Relaxed point defects in Nb6C5 (C2/m)

Each is one defect in a periodic cell, named by the atoms that it adds and removes. Nearby atoms may have rearranged, and its site needn't be the most stable one. Unless it was free, the lattice is the bulk crystal's, which may come from another functional.

One interstitial B atom (BC30Nb36), relaxed in r2SCAN with the lattice free:
67
Lattice="0 9.5095 0 8.245 -4.7548 -0.0097 3.6764 0 -10.3312" pbc="T T T"
C 9.167 -3.16 -10.332
C 3.693 -0.001 -10.319
C 9.184 -0.001 -10.331
C 6.428 1.589 -10.332
C 3.683 3.189 -10.322
C 9.167 3.158 -10.332
C 3.683 6.318 -10.322
C 6.428 7.919 -10.332
Nb 10.039 -1.682 -9.072
Nb 7.454 -0.001 -9.12
Nb 4.541 1.698 -9.074
Nb 10.039 1.68 -9.072
Nb 7.291 3.078 -9.068
Nb 4.709 4.754 -9.112
Nb 10.211 4.754 -9.106
Nb 7.291 6.429 -9.068
Nb 4.541 7.809 -9.074
C 8.256 -1.566 -7.758
C 2.765 1.573 -7.759
C 8.256 1.563 -7.758
C 2.765 7.935 -7.759
C 5.503 3.18 -7.748
C 5.503 6.327 -7.748
Nb 9.221 -3.08 -6.449
Nb 6.473 -1.682 -6.444
Nb 3.559 -0.001 -6.395
Nb 9.058 -0.001 -6.397
Nb 6.473 1.68 -6.444
Nb 3.726 3.055 -6.433
Nb 9.221 3.078 -6.449
Nb 6.302 4.754 -6.411
Nb 3.726 6.453 -6.433
C 7.345 -3.16 -5.185
C 4.584 -1.566 -5.186
C 10.085 -1.591 -5.185
C 1.85 -0.001 -5.171
C 7.328 -0.001 -5.186
C 4.584 1.564 -5.186
C 10.085 1.589 -5.185
C 7.345 3.158 -5.185
C 4.574 4.754 -5.188
Nb 5.594 -0.001 -3.979
Nb 2.837 4.754 -3.968
Nb 8.214 -1.654 -3.906
Nb 2.709 1.672 -3.901
Nb 8.214 1.652 -3.906
Nb 5.479 3.124 -3.869
Nb 8.31 4.754 -3.921
Nb 5.479 6.383 -3.869
Nb 2.709 7.835 -3.901
C 6.418 -1.56 -2.593
C 0.93 1.569 -2.586
C 6.418 1.558 -2.593
C 3.661 3.184 -2.59
B 6.418 4.754 -2.593
C 3.661 6.324 -2.59
C 0.93 7.938 -2.586
Nb 7.358 -3.126 -1.317
Nb 4.622 -1.654 -1.279
Nb 4.622 1.652 -1.279
Nb 1.882 3.08 -1.275
Nb 7.358 3.124 -1.317
Nb 4.526 4.754 -1.265
Nb 1.882 6.427 -1.275
Nb 1.754 -0.001 -1.208
Nb 7.242 -0.001 -1.207
C 2.742 4.754 -0.005

One interstitial N atom (C30NNb36), relaxed in r2SCAN with the lattice free:
67
Lattice="0 9.4956 0 8.2331 -4.7478 -0.006 3.6664 0 -10.3254" pbc="T T T"
C 9.161 -3.164 -10.327
C 6.42 -1.59 -10.317
C 3.68 -0.001 -10.32
C 9.174 -0.001 -10.314
C 6.42 1.587 -10.317
C 3.68 3.183 -10.315
C 9.161 3.162 -10.327
C 6.421 4.747 -10.326
C 3.68 6.311 -10.315
Nb 10.027 -1.68 -9.061
Nb 7.442 -0.001 -9.106
Nb 4.537 1.692 -9.058
Nb 10.027 1.678 -9.061
Nb 7.288 3.074 -9.055
Nb 4.696 4.747 -9.12
Nb 10.195 4.747 -9.094
Nb 7.288 6.42 -9.055
Nb 4.537 7.801 -9.058
C 8.251 -1.566 -7.743
C 2.766 1.575 -7.743
C 8.251 1.564 -7.743
C 5.502 3.171 -7.738
C 5.502 6.323 -7.738
C 2.766 7.918 -7.743
Nb 9.214 -3.076 -6.432
Nb 6.474 -1.68 -6.426
Nb 3.572 -0.001 -6.361
Nb 9.06 -0.001 -6.381
Nb 6.474 1.678 -6.426
Nb 3.731 3.054 -6.423
Nb 9.214 3.074 -6.432
Nb 6.306 4.747 -6.393
Nb 3.731 6.44 -6.423
C 7.34 -3.164 -5.159
C 4.588 -1.565 -5.166
C 1.848 -0.001 -5.155
C 7.327 -0.001 -5.173
C 4.588 1.563 -5.166
C 1.849 3.158 -5.164
C 7.34 3.162 -5.159
C 4.588 4.747 -5.161
C 1.849 6.335 -5.164
Nb 5.597 -0.001 -3.96
Nb 2.849 4.747 -3.951
Nb 8.209 -1.659 -3.887
Nb 2.72 1.668 -3.891
Nb 8.209 1.657 -3.887
Nb 5.472 3.099 -3.87
Nb 8.325 4.747 -3.92
Nb 5.472 6.394 -3.87
Nb 2.72 7.825 -3.891
C 6.418 -1.571 -2.581
C 0.928 1.562 -2.576
C 6.418 1.569 -2.581
C 3.674 3.184 -2.579
N 6.418 4.747 -2.581
C 3.674 6.31 -2.579
C 0.928 7.931 -2.576
Nb 7.363 -3.101 -1.292
Nb 4.626 -1.659 -1.274
Nb 4.626 1.657 -1.274
Nb 1.883 3.077 -1.264
Nb 7.363 3.099 -1.292
Nb 1.883 6.416 -1.264
Nb 1.753 -0.001 -1.205
Nb 7.238 -0.001 -1.202
Nb 4.51 4.747 -1.241

One interstitial P atom (C30Nb36P), relaxed in r2SCAN with the lattice free:
67
Lattice="0 9.5493 0 8.2768 -4.7747 -0.0076 3.6879 0 -10.3732" pbc="T T T"
C 9.203 -3.177 -10.375
C 3.709 -0.009 -10.37
C 9.217 -0.009 -10.37
C 6.451 1.585 -10.372
C 9.203 3.159 -10.375
C 6.451 7.947 -10.372
C 3.716 3.231 -10.331
C 6.413 4.766 -10.343
C 3.716 6.301 -10.331
Nb 7.48 -0.009 -9.167
Nb 10.259 4.766 -9.158
Nb 10.067 -1.694 -9.106
Nb 4.558 1.702 -9.103
Nb 10.067 1.677 -9.106
Nb 7.312 3.071 -9.1
Nb 4.718 4.766 -9.14
Nb 7.312 6.461 -9.1
Nb 4.558 7.83 -9.103
C 11.05 -3.193 -7.813
C 8.292 -1.579 -7.793
C 8.292 1.561 -7.793
C 5.534 3.176 -7.772
C 11.05 3.176 -7.813
C 5.534 6.356 -7.772
Nb 9.271 -3.088 -6.485
Nb 6.516 -1.694 -6.479
Nb 6.516 1.677 -6.479
Nb 3.748 3.055 -6.475
Nb 9.271 3.071 -6.485
Nb 3.748 6.477 -6.475
Nb 3.589 -0.009 -6.438
Nb 9.104 -0.009 -6.418
Nb 6.325 4.766 -6.427
C 7.381 -3.177 -5.21
C 4.591 -1.544 -5.247
C 1.894 -0.009 -5.234
C 7.366 -0.009 -5.215
C 4.591 1.526 -5.247
C 1.856 3.172 -5.206
C 7.381 3.159 -5.21
C 4.598 4.766 -5.208
C 1.856 6.36 -5.206
Nb 5.628 -0.009 -4.012
Nb 5.44 3.01 -3.951
Nb 2.859 4.766 -3.993
Nb 8.457 4.766 -4.019
Nb 5.44 6.522 -3.951
Nb 8.249 -1.673 -3.927
Nb 2.722 1.674 -3.937
Nb 8.249 1.656 -3.927
Nb 2.722 7.858 -3.937
C 6.448 -1.568 -2.606
C 0.945 1.575 -2.603
C 6.448 1.551 -2.606
C 3.674 3.183 -2.601
P 6.448 4.766 -2.606
C 3.674 6.349 -2.601
C 0.945 7.957 -2.603
Nb 7.456 -3.027 -1.261
Nb 4.647 -1.673 -1.285
Nb 4.647 1.656 -1.285
Nb 7.456 3.01 -1.261
Nb 1.897 3.084 -1.268
Nb 1.897 6.448 -1.268
Nb 1.76 -0.009 -1.211
Nb 7.268 -0.009 -1.2
Nb 4.439 4.766 -1.193

One interstitial He atom (C30HeNb36), relaxed in r2SCAN with the lattice free:
67
Lattice="0 9.5177 0 8.2593 -4.7588 -0.01 3.6831 0 -10.3448" pbc="T T T"
C 11.929 4.759 -10.351
C 6.434 -1.584 -10.33
C 9.181 0 -10.332
C 6.434 1.584 -10.33
C 3.695 3.203 -10.316
C 6.414 4.759 -10.325
C 3.695 6.315 -10.316
Nb 10.045 -1.678 -9.052
Nb 7.451 0 -9.125
Nb 10.045 1.678 -9.052
Nb 4.701 4.759 -9.104
Nb 10.217 4.759 -9.128
Nb 4.556 1.687 -9.037
Nb 7.299 3.065 -9.049
Nb 7.299 6.452 -9.049
Nb 4.556 7.831 -9.037
C 8.268 -1.567 -7.75
C 2.761 1.576 -7.744
C 8.268 1.567 -7.75
C 5.52 3.185 -7.741
C 5.52 6.333 -7.741
C 2.761 7.942 -7.744
Nb 9.235 -3.071 -6.446
Nb 6.486 -1.682 -6.443
Nb 3.573 0 -6.391
Nb 9.078 0 -6.384
Nb 6.486 1.682 -6.443
Nb 3.723 3.071 -6.438
Nb 9.235 3.071 -6.446
Nb 6.316 4.759 -6.383
Nb 3.723 6.446 -6.438
C 7.346 -3.167 -5.169
C 4.592 -1.586 -5.171
C 1.844 0 -5.173
C 7.348 0 -5.168
C 4.592 1.586 -5.171
C 1.841 3.171 -5.161
C 7.346 3.167 -5.169
C 4.591 4.759 -5.166
C 1.841 6.347 -5.161
Nb 5.616 0 -3.953
Nb 8.393 4.759 -3.99
Nb 8.216 -1.682 -3.896
Nb 2.706 1.684 -3.889
Nb 8.216 1.682 -3.896
Nb 5.45 3.052 -3.908
Nb 2.864 4.759 -3.949
Nb 5.45 6.466 -3.908
Nb 2.706 7.834 -3.889
C 6.425 -1.564 -2.584
C 0.918 1.571 -2.577
C 6.425 1.564 -2.584
C 3.666 3.187 -2.579
C 3.666 6.331 -2.579
C 0.918 7.946 -2.577
He 6.54 4.759 -1.845
Nb 4.641 -1.688 -1.267
Nb 4.641 1.688 -1.267
Nb 1.889 3.061 -1.258
Nb 1.889 6.457 -1.258
Nb 7.439 -2.972 -1.238
Nb 1.713 0 -1.2
Nb 7.221 0 -1.208
Nb 7.439 2.972 -1.238
Nb 4.375 4.759 -1.188
C 5.513 -3.177 -0.006
C 5.513 3.177 -0.006
